Relaxed structures: P6/mmm YCo5(10-10) on I-42m Ag2BaGeS4(110)

2 cells of YCo5(10-10) on 1 of Ag2BaGeS4(110), with [1-21-3] along [1-1-1]; the film is strained by +2.9% and −2.1% in the plane and −0.4% along its normal. The learned potential PET-MAD placed the film on the substrate, for up to three pairs of terminations. DFT then relaxed up to 6 Å on each side of the interface, with the rest of the substrate held and the rest of the film rigid, and the same atoms of each slab alone.

The interface (10 Ag, 5 Ba, 30 Co, 5 Ge, 20 S and 6 Y atoms), relaxed in r2SCAN+rVV10:
76
Lattice="6.2618 0 0 -1.15 6.1553 0 0 0 50.4" pbc="T T F"
S 1.585 2.249 7.38
Ag 2.999 0.346 7.528
S 4.756 2.795 9.21
Ge 2.55 2.98 9.229
S 2.067 5.138 9.448
Ba -1.085 6.091 9.386
S 1.737 2.072 11.109
Ag 5.381 2.728 11.654
Ag 3.392 0.324 11.797
S 4.325 5.157 12.31
Ge 0 0 14.12
S 5.654 2.131 14.12
Ba 2.556 3.078 14.12
S 1.056 5.949 14.12
S 4.313 5.193 15.949
Ag 3.131 0 16.529
Ag -0.575 3.078 16.529
S 1.757 2.115 17.108
Ba 0 0 18.938
S 4.762 2.871 18.938
Ge 2.556 3.078 18.938
S 1.948 5.209 18.938
S 1.757 2.115 20.767
Ag 3.131 0 21.346
Ag -0.575 3.078 21.346
S 4.313 5.193 21.926
Ge 0 0 23.755
S 5.654 2.131 23.755
Ba 2.556 3.078 23.755
S 1.056 5.949 23.755
S 4.293 5.218 25.581
Ag -0.344 3.382 26.042
Ag 1.713 5.822 26.192
S 1.604 1.993 26.763
S 4.717 2.723 28.331
Ge 2.531 3.062 28.446
S 1.974 5.184 28.591
Ba 5.087 5.936 28.707
S 1.857 2.252 30.549
Ag 5.161 2.513 30.732
Co 3.162 4.031 31.786
Co 0.74 0.778 31.89
Co 4.799 0.117 32.358
Co 3.046 1.628 32.378
Co 0.954 3.244 32.434
Co -0.87 4.695 32.388
Co 1.365 5.53 32.959
Co 5.144 2.372 33.26
Y 3.244 3.969 34.487
Y 0.731 0.861 34.602
Co 3.824 0.859 34.575
Co 0.158 3.954 34.581
Co 5.072 2.452 36.013
Co 1.467 5.446 36.002
Co 4.756 0.101 36.695
Co 2.925 1.645 36.722
Co 1.077 3.179 36.728
Co -0.781 4.699 36.696
Co 0.722 0.861 37.429
Co 3.278 3.938 37.429
Co 2 2.399 38.844
Y 5.131 2.399 38.844
Y 1.425 5.477 38.844
Co 4.556 5.477 38.844
Co 0.722 0.861 40.259
Co 3.278 3.938 40.259
Co 4.78 0.091 40.966
Co 2.927 1.63 40.966
Co 1.074 3.169 40.966
Co -0.779 4.708 40.966
Co 5.131 2.399 41.673
Co 1.425 5.477 41.673
Y 0.722 0.861 43.088
Co 3.853 0.861 43.088
Co 0.147 3.938 43.088
Y 3.278 3.938 43.088

The strained slab of P6/mmm YCo5(10-10) alone (30 Co and 6 Y atoms), relaxed in r2SCAN+rVV10:
36
Lattice="6.2618 0 0 -1.15 6.1553 0 0 0 25.6" pbc="T T F"
Co 3.26 3.922 7.224
Co 0.707 0.843 7.265
Co 4.75 0.079 7.82
Co 2.922 1.611 7.825
Co 1.051 3.164 7.82
Co -0.791 4.68 7.825
Co 5.126 2.373 8.36
Co 1.396 5.471 8.374
Y 3.263 3.92 9.883
Y 0.703 0.846 9.95
Co 3.835 0.845 9.959
Co 0.13 3.923 9.959
Co 5.067 2.422 11.363
Co 1.446 5.429 11.355
Co 4.747 0.08 12.086
Co 2.915 1.621 12.089
Co 1.049 3.168 12.086
Co -0.803 4.685 12.089
Co 0.7 0.848 12.8
Co 3.256 3.926 12.8
Co 1.978 2.387 14.214
Y 5.109 2.387 14.214
Y 1.403 5.465 14.214
Co 4.534 5.465 14.214
Co 0.7 0.848 15.629
Co 3.256 3.926 15.629
Co 4.758 0.079 16.336
Co 2.905 1.618 16.336
Co 1.052 3.157 16.336
Co -0.801 4.695 16.336
Co 5.109 2.387 17.044
Co 1.403 5.465 17.044
Y 0.7 0.848 18.458
Co 3.831 0.848 18.458
Co 0.125 3.926 18.458
Y 3.256 3.926 18.458

The strained slab of P6/mmm YCo5(10-10) alone (30 Co and 6 Y atoms), relaxed in r2SCAN+rVV10:
36
Lattice="6.2618 0 0 -1.15 6.1553 0 0 0 25.6" pbc="T T F"
Y 5.646 3.052 7.123
Y 1.94 6.129 7.123
Co 2.518 3.049 7.314
Co 5.074 6.126 7.314
Co 1.24 1.51 8.521
Co 3.796 4.587 8.521
Co 5.293 0.744 9.277
Co 3.456 2.269 9.273
Co 1.588 3.821 9.277
Co -0.25 5.347 9.273
Co 5.653 3.045 9.861
Co 1.947 6.122 9.861
Y 1.26 1.493 11.37
Co 4.382 1.5 11.386
Co 0.676 4.578 11.386
Y 3.816 4.571 11.37
Co 5.644 3.052 12.8
Co 1.938 6.13 12.8
Co 5.293 0.744 13.507
Co 3.44 2.283 13.507
Co 1.587 3.822 13.507
Co -0.266 5.36 13.507
Co 1.235 1.513 14.214
Co 3.791 4.591 14.214
Co 2.513 3.052 15.629
Y 5.644 3.052 15.629
Y 1.938 6.13 15.629
Co 5.069 6.13 15.629
Co 1.235 1.513 17.044
Co 3.791 4.591 17.044
Co 5.293 0.744 17.751
Co 3.44 2.283 17.751
Co 1.587 3.822 17.751
Co -0.266 5.36 17.751
Co 5.644 3.052 18.458
Co 1.938 6.13 18.458
